Relaxed structures from a DFT study of aniline adsorbed on bare cubic TaN(100), distorted

They can include metastable forms and reference structures, such as a clean host or a free molecule. Learned potentials proposed many of the starting structures, and made any amorphous part.

A slab (C6H7N49Ta48), relaxed in r2SCAN+rVV10 with the first 32 atoms held:
110
Lattice="12.4087 0 0 0 12.4087 0 0 0 26" pbc="T T F"
N 0 0 5
N 3.102 0 5
N 6.204 0 5
N 9.306 0 5
Ta 1.551 1.551 5
Ta 4.653 1.551 5
Ta 7.755 1.551 5
Ta 10.858 1.551 5
N 0 3.102 5
N 3.102 3.102 5
N 6.204 3.102 5
N 9.306 3.102 5
Ta 1.551 4.653 5
Ta 4.653 4.653 5
Ta 7.755 4.653 5
Ta 10.858 4.653 5
N 0 6.204 5
N 3.102 6.204 5
N 6.204 6.204 5
N 9.306 6.204 5
Ta 1.551 7.755 5
Ta 4.653 7.755 5
Ta 7.755 7.755 5
Ta 10.858 7.755 5
N 0 9.306 5
N 3.102 9.306 5
N 6.204 9.306 5
N 9.306 9.306 5
Ta 1.551 10.858 5
Ta 4.653 10.858 5
Ta 7.755 10.858 5
Ta 10.858 10.858 5
Ta 2.913 0.017 7.14
Ta 9.161 0.008 7.135
N 4.637 1.373 7.114
N 10.872 1.386 7.121
N 7.761 1.71 7.099
N 1.569 1.755 7.117
Ta 3.313 3.105 7.138
Ta 9.48 3.103 7.071
N 1.567 4.454 7.114
N 7.764 4.5 7.096
N 4.642 4.838 7.114
N 10.869 4.824 7.126
Ta 2.915 6.188 7.139
Ta 9.161 6.204 7.132
N 4.63 7.562 7.113
N 10.864 7.59 7.145
N 1.613 7.934 7.109
N 7.771 7.932 7.141
Ta 3.327 9.308 7.139
Ta 9.468 9.308 7.113
N 1.61 10.68 7.108
N 7.773 10.687 7.141
N 10.864 11.026 7.144
N 4.627 11.054 7.113
Ta 0.139 0.014 7.241
Ta 6.093 3.105 7.225
Ta 0.14 6.194 7.241
Ta 6.069 9.309 7.198
Ta 12.332 9.306 7.229
Ta 6.316 0.011 7.264
Ta 12.271 3.104 7.301
Ta 6.321 6.197 7.269
Ta 1.492 1.485 9.21
Ta 4.779 1.504 9.225
N 9.243 3.105 9.169
Ta 1.491 4.72 9.21
Ta 4.767 4.694 9.22
Ta 4.762 7.716 9.219
Ta 7.655 7.668 9.232
Ta 1.449 7.813 9.223
Ta 10.988 7.862 9.245
Ta 10.988 10.749 9.244
Ta 1.451 10.795 9.222
Ta 4.769 10.912 9.223
Ta 7.653 10.948 9.235
Ta 7.72 1.471 9.322
N 3.166 3.102 9.338
Ta 10.903 4.515 9.346
Ta 7.706 4.73 9.324
N 9.326 6.254 9.324
N 9.319 9.306 9.35
N 9.331 12.36 9.332
Ta 10.905 1.672 9.359
N 3.082 6.222 9.401
N 3.143 9.309 9.367
N 3.086 12.393 9.399
N 6.214 3.101 9.51
N 0.189 3.099 9.615
N 12.366 6.202 9.592
N 6.239 9.309 9.576
N 12.37 12.406 9.589
N 6.17 6.218 9.799
N 6.181 12.401 9.829
N 0.05 9.306 9.879
C 10.056 1.902 11.521
C 8.526 1.845 11.566
C 8.424 4.361 11.555
C 9.941 4.392 11.578
C 10.64 3.192 11.729
C 7.87 3.071 11.899
H 11.68 3.236 12.04
H 10.397 5.29 11.99
H 8.139 0.993 12.128
H 10.545 1.097 12.071
H 7.98 5.167 12.144
H 6.168 2.155 12.522
N 6.671 3.031 12.525
H 6.086 3.853 12.473

A slab (C6H7N49Ta48), relaxed in r2SCAN+rVV10 with the first 32 atoms held:
110
Lattice="12.4087 0 0 0 12.4087 0 0 0 26" pbc="T T F"
N 0 0 5
N 3.102 0 5
N 6.204 0 5
N 9.306 0 5
Ta 1.551 1.551 5
Ta 4.653 1.551 5
Ta 7.755 1.551 5
Ta 10.858 1.551 5
N 0 3.102 5
N 3.102 3.102 5
N 6.204 3.102 5
N 9.306 3.102 5
Ta 1.551 4.653 5
Ta 4.653 4.653 5
Ta 7.755 4.653 5
Ta 10.858 4.653 5
N 0 6.204 5
N 3.102 6.204 5
N 6.204 6.204 5
N 9.306 6.204 5
Ta 1.551 7.755 5
Ta 4.653 7.755 5
Ta 7.755 7.755 5
Ta 10.858 7.755 5
N 0 9.306 5
N 3.102 9.306 5
N 6.204 9.306 5
N 9.306 9.306 5
Ta 1.551 10.858 5
Ta 4.653 10.858 5
Ta 7.755 10.858 5
Ta 10.858 10.858 5
Ta 2.892 0.002 7.121
Ta 9.117 0.002 7.112
N 4.586 1.378 7.114
N 10.83 1.376 7.127
N 1.55 1.747 7.128
N 7.76 1.732 7.141
Ta 9.463 3.102 7.121
N 1.545 4.48 7.122
N 7.751 4.473 7.121
N 4.652 4.834 7.079
N 10.831 4.837 7.131
Ta 2.91 6.204 7.072
Ta 9.122 6.205 7.122
N 4.649 7.579 7.08
N 10.831 7.575 7.129
N 1.55 7.934 7.127
N 7.752 7.94 7.12
Ta 9.464 9.308 7.121
N 1.551 10.665 7.13
N 7.762 10.681 7.14
N 4.588 11.037 7.113
N 10.827 11.035 7.127
Ta 0.107 0.001 7.228
Ta 6.271 0.002 7.213
Ta 3.285 3.125 7.156
Ta 6.055 3.103 7.235
Ta 3.288 9.29 7.154
Ta 6.056 9.309 7.231
Ta 12.284 3.123 7.268
Ta 0.139 6.206 7.277
Ta 6.295 6.207 7.284
Ta 12.284 9.29 7.266
Ta 1.45 1.485 9.225
Ta 4.758 1.488 9.225
Ta 7.617 1.462 9.243
Ta 10.942 1.571 9.219
Ta 10.929 4.568 9.222
Ta 7.651 4.727 9.226
N 3.117 6.21 9.177
Ta 7.655 7.685 9.222
Ta 10.928 7.837 9.22
Ta 10.946 10.833 9.22
Ta 1.45 10.92 9.225
Ta 4.758 10.923 9.223
Ta 7.619 10.955 9.242
N 3.095 3.049 9.322
Ta 4.665 4.636 9.306
Ta 1.488 4.736 9.346
Ta 1.488 7.657 9.331
Ta 4.684 7.774 9.311
N 3.101 9.362 9.314
N 3.08 -0.001 9.402
N 9.285 0.002 9.37
N 9.304 3.09 9.364
N 9.271 6.204 9.373
N 9.306 9.32 9.363
N 6.23 3.093 9.615
N 6.167 6.202 9.619
N 12.245 6.2 9.602
N 6.237 9.325 9.608
N 0.051 3.094 9.657
N 0.054 9.308 9.657
N 12.345 12.407 9.709
N 6.178 0.002 9.914
C 2.331 5.008 11.521
C 3.966 7.464 11.548
C 3.864 4.949 11.555
C 2.447 7.495 11.585
C 1.753 6.297 11.749
C 4.514 6.176 11.908
H 1.991 8.395 11.993
H 4.248 4.093 12.115
H 1.845 4.202 12.072
H 0.712 6.34 12.056
H 4.41 8.276 12.13
H 6.285 6.956 12.513
H 6.203 5.262 12.559
N 5.697 6.136 12.558

A slab (C6H7N49Ta48), relaxed in r2SCAN+rVV10 with the first 32 atoms held:
110
Lattice="12.4087 0 0 0 12.4087 0 0 0 26" pbc="T T F"
N 0 0 5
N 3.102 0 5
N 6.204 0 5
N 9.306 0 5
Ta 1.551 1.551 5
Ta 4.653 1.551 5
Ta 7.755 1.551 5
Ta 10.858 1.551 5
N 0 3.102 5
N 3.102 3.102 5
N 6.204 3.102 5
N 9.306 3.102 5
Ta 1.551 4.653 5
Ta 4.653 4.653 5
Ta 7.755 4.653 5
Ta 10.858 4.653 5
N 0 6.204 5
N 3.102 6.204 5
N 6.204 6.204 5
N 9.306 6.204 5
Ta 1.551 7.755 5
Ta 4.653 7.755 5
Ta 7.755 7.755 5
Ta 10.858 7.755 5
N 0 9.306 5
N 3.102 9.306 5
N 6.204 9.306 5
N 9.306 9.306 5
Ta 1.551 10.858 5
Ta 4.653 10.858 5
Ta 7.755 10.858 5
Ta 10.858 10.858 5
Ta 2.873 0 7.142
N 4.594 1.366 7.109
N 10.826 1.39 7.142
N 1.591 1.745 7.107
N 7.762 1.724 7.144
Ta 3.298 3.121 7.143
Ta 9.449 3.131 7.146
N 1.584 4.49 7.119
N 7.736 4.494 7.092
N 10.866 4.824 7.114
N 4.647 4.858 7.115
Ta 2.906 6.219 7.141
Ta 9.143 6.204 7.08
N 4.657 7.559 7.112
N 10.856 7.599 7.098
N 1.567 7.947 7.117
N 7.738 7.915 7.098
Ta 3.29 9.288 7.137
Ta 9.45 9.293 7.144
N 1.574 10.667 7.109
N 4.591 11.039 7.112
N 10.838 11.027 7.139
Ta 9.145 12.404 7.116
Ta 0.127 0.006 7.196
Ta 6.065 3.114 7.235
Ta 12.312 3.112 7.242
Ta 0.134 6.218 7.199
Ta 6.068 9.299 7.241
N 7.757 10.683 7.156
Ta 6.286 12.403 7.229
Ta 6.355 6.201 7.314
Ta 12.293 9.3 7.271
Ta 7.627 1.44 9.241
Ta 4.752 1.506 9.22
Ta 1.425 1.625 9.225
Ta 1.417 4.542 9.229
Ta 4.716 4.608 9.209
N 9.364 6.209 9.18
Ta 1.452 7.833 9.216
Ta 4.716 7.803 9.209
Ta 1.44 10.818 9.217
Ta 10.95 10.75 9.242
Ta 4.752 10.892 9.225
Ta 10.972 1.668 9.251
Ta 10.928 4.58 9.291
N 3.055 6.203 9.323
Ta 7.683 7.642 9.341
Ta 10.937 7.809 9.329
Ta 7.626 10.96 9.254
N 9.289 12.407 9.343
N 3.062 0.004 9.353
N 3.122 3.084 9.412
N 9.292 3.073 9.355
Ta 7.687 4.754 9.37
N 3.129 9.329 9.415
N 9.291 9.32 9.351
N 0.042 6.196 9.464
N 12.363 0.003 9.552
N 6.244 3.098 9.6
N 6.05 6.201 9.626
N 6.246 9.306 9.618
N 0.033 9.329 9.822
N 0.01 3.087 9.933
N 6.147 12.406 9.853
C 8.182 5.408 11.518
C 8.049 6.937 11.598
C 10.54 7.212 11.589
C 10.644 5.724 11.732
C 9.534 4.925 11.78
C 9.208 7.699 11.895
H 9.658 3.879 12.049
H 11.603 5.317 12.04
H 7.153 7.284 12.115
H 7.453 4.898 12.156
H 11.312 7.737 12.155
H 9.861 9.567 12.355
N 9.089 8.923 12.459
H 8.177 9.356 12.46

A slab (C6H7N49Ta48), relaxed in r2SCAN+rVV10 with the first 32 atoms held:
110
Lattice="12.4087 0 0 0 12.4087 0 0 0 26" pbc="T T F"
N 0 0 5
N 3.102 0 5
N 6.204 0 5
N 9.306 0 5
Ta 1.551 1.551 5
Ta 4.653 1.551 5
Ta 7.755 1.551 5
Ta 10.858 1.551 5
N 0 3.102 5
N 3.102 3.102 5
N 6.204 3.102 5
N 9.306 3.102 5
Ta 1.551 4.653 5
Ta 4.653 4.653 5
Ta 7.755 4.653 5
Ta 10.858 4.653 5
N 0 6.204 5
N 3.102 6.204 5
N 6.204 6.204 5
N 9.306 6.204 5
Ta 1.551 7.755 5
Ta 4.653 7.755 5
Ta 7.755 7.755 5
Ta 10.858 7.755 5
N 0 9.306 5
N 3.102 9.306 5
N 6.204 9.306 5
N 9.306 9.306 5
Ta 1.551 10.858 5
Ta 4.653 10.858 5
Ta 7.755 10.858 5
Ta 10.858 10.858 5
N 4.657 4.837 7.05
N 4.664 7.539 7.046
N 4.558 1.337 7.1
N 10.788 1.442 7.134
N 1.586 1.743 7.102
N 7.778 1.721 7.129
N 7.642 4.447 7.075
N 1.587 4.486 7.104
N 10.933 4.833 7.13
N 10.822 7.566 7.13
N 1.607 7.942 7.108
N 7.818 7.89 7.083
Ta 9.463 9.304 7.13
N 1.585 10.671 7.112
N 4.583 11.011 7.104
N 10.847 11.046 7.137
Ta 9.139 12.394 7.093
Ta 0.123 0.022 7.175
Ta 2.862 -0.001 7.156
Ta 3.298 3.114 7.19
Ta 5.999 3.082 7.206
Ta 12.323 3.111 7.238
Ta 9.387 3.217 7.169
Ta 9.179 6.118 7.182
Ta 0.171 6.222 7.18
Ta 2.935 6.201 7.18
Ta 6.379 6.2 7.175
Ta 3.31 9.257 7.217
Ta 6.079 9.252 7.244
Ta 12.321 9.31 7.211
N 7.762 10.666 7.153
Ta 6.282 12.389 7.205
Ta 4.761 1.425 9.213
Ta 7.628 1.4 9.223
Ta 1.443 1.659 9.223
Ta 10.982 1.677 9.244
Ta 1.434 4.595 9.224
Ta 10.976 4.566 9.237
Ta 1.405 7.854 9.225
Ta 10.967 7.877 9.226
Ta 1.431 10.785 9.227
Ta 10.964 10.764 9.231
Ta 4.771 10.963 9.222
Ta 7.633 10.957 9.243
Ta 7.751 4.723 9.281
N 3.041 6.223 9.337
N 6.067 6.173 9.29
Ta 4.634 7.897 9.285
N 9.304 12.401 9.345
N 6.266 3.004 9.419
N 3.119 3.069 9.445
N 9.31 3.074 9.408
Ta 4.771 4.553 9.359
N 9.41 6.257 9.361
Ta 7.637 7.587 9.37
N 9.321 9.321 9.377
N 3.049 12.402 9.363
N 12.374 0.021 9.527
N 12.399 6.22 9.536
N 6.278 9.328 9.509
N 3.079 9.39 9.451
N 0.013 3.118 9.913
N 12.404 9.331 9.917
N 6.192 12.399 9.947
C 5.437 4.557 11.603
C 7.065 7.078 11.592
N 4.833 8.201 11.568
C 6.928 4.568 11.662
C 7.661 5.732 11.708
C 5.598 7.005 11.839
H 5.338 9.055 11.793
H 7.441 3.635 11.879
H 8.727 5.67 11.909
C 4.881 5.861 11.948
H 4.999 3.707 12.129
H 3.804 5.94 12.081
H 3.942 8.201 12.058
H 7.565 7.815 12.234

A slab (C6H7N49Ta48), relaxed in rev-vdW-DF2 with the first 32 atoms held:
110
Lattice="12.4534 0 0 0 12.4534 0 0 0 26.0936" pbc="T T F"
N 0 0 5.018
N 3.113 0 5.018
N 6.226 0 5.018
N 9.339 0 5.018
Ta 1.557 1.557 5.018
Ta 4.67 1.557 5.018
Ta 7.783 1.557 5.018
Ta 10.897 1.557 5.018
N 0 3.113 5.018
N 3.113 3.113 5.018
N 6.226 3.113 5.018
N 9.339 3.113 5.018
Ta 1.557 4.67 5.018
Ta 4.67 4.67 5.018
Ta 7.783 4.67 5.018
Ta 10.897 4.67 5.018
N 0 6.226 5.018
N 3.113 6.226 5.018
N 6.226 6.226 5.018
N 9.339 6.226 5.018
Ta 1.557 7.783 5.018
Ta 4.67 7.783 5.018
Ta 7.783 7.783 5.018
Ta 10.897 7.783 5.018
N 0 9.339 5.018
N 3.113 9.339 5.018
N 6.226 9.339 5.018
N 9.339 9.339 5.018
Ta 1.557 10.897 5.018
Ta 4.67 10.897 5.018
Ta 7.783 10.897 5.018
Ta 10.897 10.897 5.018
N 10.91 1.392 7.129
N 7.781 1.72 7.114
Ta 9.51 3.113 7.117
N 7.783 4.508 7.112
N 10.906 4.838 7.136
Ta 2.959 0.006 7.166
Ta 9.186 0.016 7.183
N 4.673 1.383 7.151
N 1.567 1.735 7.159
Ta 3.284 3.113 7.171
N 1.567 4.493 7.158
N 4.672 4.845 7.151
Ta 2.959 6.221 7.166
Ta 9.183 6.215 7.181
N 4.659 7.608 7.16
N 10.895 7.61 7.166
N 1.584 7.953 7.159
N 7.81 7.956 7.163
Ta 3.287 9.341 7.16
Ta 6.118 9.341 7.244
Ta 9.51 9.341 7.157
N 1.583 10.728 7.159
N 7.812 10.727 7.163
N 4.66 11.074 7.16
N 10.896 11.071 7.166
Ta 0.118 0.014 7.282
Ta 6.359 0.006 7.28
Ta 6.126 3.115 7.28
Ta 12.316 3.114 7.296
Ta 0.118 6.214 7.281
Ta 6.358 6.222 7.279
Ta 12.35 9.34 7.255
N 9.299 3.117 9.23
Ta 1.497 1.492 9.267
Ta 4.74 1.576 9.269
Ta 1.499 4.732 9.267
Ta 4.737 4.655 9.268
Ta 1.483 7.768 9.271
Ta 4.762 7.813 9.27
Ta 7.703 7.765 9.267
Ta 10.991 7.846 9.273
Ta 10.993 10.832 9.273
Ta 1.485 10.908 9.27
Ta 4.763 10.873 9.27
Ta 7.704 10.918 9.268
Ta 7.764 1.522 9.355
Ta 10.919 1.626 9.375
N 3.14 3.113 9.426
Ta 10.923 4.588 9.367
Ta 7.755 4.707 9.356
N 3.109 6.242 9.445
N 9.352 6.28 9.385
N 3.138 9.341 9.429
N 9.352 9.34 9.422
N 3.11 12.439 9.445
N 9.354 12.4 9.392
N 0.119 3.11 9.606
N 6.231 3.114 9.582
N 6.194 6.235 9.693
N 12.413 6.224 9.661
N 0.058 9.339 9.722
N 6.257 9.342 9.706
N 6.198 12.45 9.696
N 12.415 12.451 9.661
C 8.532 1.854 11.603
C 10.065 1.896 11.58
C 8.47 4.379 11.599
C 9.994 4.39 11.621
C 10.671 3.17 11.795
C 7.891 3.097 11.947
H 10.55 1.063 12.107
H 11.719 3.197 12.106
H 10.46 5.28 12.059
H 8.134 1 12.171
H 8.035 5.206 12.18
H 6.168 2.201 12.586
N 6.695 3.073 12.586
H 6.119 3.914 12.558

A slab (C6H7N49Ta48), relaxed in vdW-DF2 with the first 32 atoms held:
110
Lattice="12.7711 0 0 0 12.7711 0 0 0 26.7592" pbc="T T F"
N 0 0 5.146
N 3.193 0 5.146
N 6.385 0 5.146
N 9.578 0 5.146
Ta 1.596 1.596 5.146
Ta 4.789 1.596 5.146
Ta 7.981 1.596 5.146
Ta 11.175 1.596 5.146
N 0 3.193 5.146
N 3.193 3.193 5.146
N 6.385 3.193 5.146
N 9.578 3.193 5.146
Ta 1.596 4.789 5.146
Ta 4.789 4.789 5.146
Ta 7.981 4.789 5.146
Ta 11.175 4.789 5.146
N 0 6.385 5.146
N 3.193 6.385 5.146
N 6.385 6.385 5.146
N 9.578 6.385 5.146
Ta 1.596 7.981 5.146
Ta 4.789 7.981 5.146
Ta 7.981 7.981 5.146
Ta 11.175 7.981 5.146
N 0 9.578 5.146
N 3.193 9.578 5.146
N 6.385 9.578 5.146
N 9.578 9.578 5.146
Ta 1.596 11.175 5.146
Ta 4.789 11.175 5.146
Ta 7.981 11.175 5.146
Ta 11.175 11.175 5.146
N 11.335 1.482 7.234
N 4.739 1.457 7.347
N 7.831 1.703 7.293
N 1.602 1.782 7.347
Ta 9.635 3.007 7.339
N 1.594 4.57 7.335
N 8.007 4.738 7.282
N 11.135 4.853 7.335
Ta 9.515 6.523 7.342
N 4.727 7.812 7.337
N 1.645 8.139 7.332
Ta 9.627 9.443 7.336
N 1.661 10.972 7.317
N 4.72 11.383 7.327
Ta 2.949 0.004 7.377
Ta 9.544 0.179 7.385
Ta 3.401 3.215 7.375
Ta 6.196 3.246 7.391
N 4.712 4.987 7.353
Ta 0.167 6.346 7.446
Ta 2.944 6.352 7.366
N 11.266 7.84 7.406
N 7.876 8.114 7.391
Ta 3.433 9.597 7.366
Ta 6.197 9.613 7.409
N 8.03 11.112 7.363
N 11.131 11.267 7.355
Ta 0.19 12.747 7.419
Ta 6.413 0.015 7.542
Ta 6.414 6.382 7.547
Ta 12.728 9.563 7.519
Ta 12.677 3.183 7.611
N 3.177 3.191 9.545
N 9.451 3.269 9.462
Ta 1.465 4.758 9.55
Ta 11.322 11.033 9.548
N 3.183 0.006 9.608
Ta 4.968 1.466 9.577
Ta 7.926 1.51 9.644
Ta 1.449 1.626 9.552
Ta 11.217 4.649 9.607
Ta 4.944 4.957 9.589
N 3.163 6.391 9.617
N 9.55 6.417 9.586
Ta 7.818 7.819 9.591
Ta 4.909 7.903 9.563
Ta 1.447 8.081 9.561
Ta 11.32 8.136 9.592
N 3.194 9.577 9.588
N 9.618 9.58 9.592
Ta 1.449 11.045 9.553
Ta 4.946 11.299 9.565
Ta 7.857 11.35 9.553
N 9.605 12.729 9.637
Ta 11.145 1.712 9.72
N 6.343 3.199 9.727
Ta 7.861 4.885 9.665
N 12.718 0.003 9.807
N 12.706 6.373 9.845
N 6.426 9.601 9.783
N 0.086 3.183 10.074
N 6.311 6.445 10.334
N 0.026 9.58 10.309
N 6.361 12.764 10.329
C 10.342 2.102 11.891
C 8.8 1.922 11.979
C 8.456 4.429 11.982
C 9.947 4.573 12.146
C 10.782 3.483 12.193
C 8.009 3.064 12.299
H 10.32 5.548 12.439
H 8.488 1.007 12.481
H 10.852 1.375 12.53
H 11.811 3.625 12.502
H 7.912 5.184 12.552
N 6.794 2.911 12.909
H 6.124 3.669 12.853
H 6.387 1.985 12.953
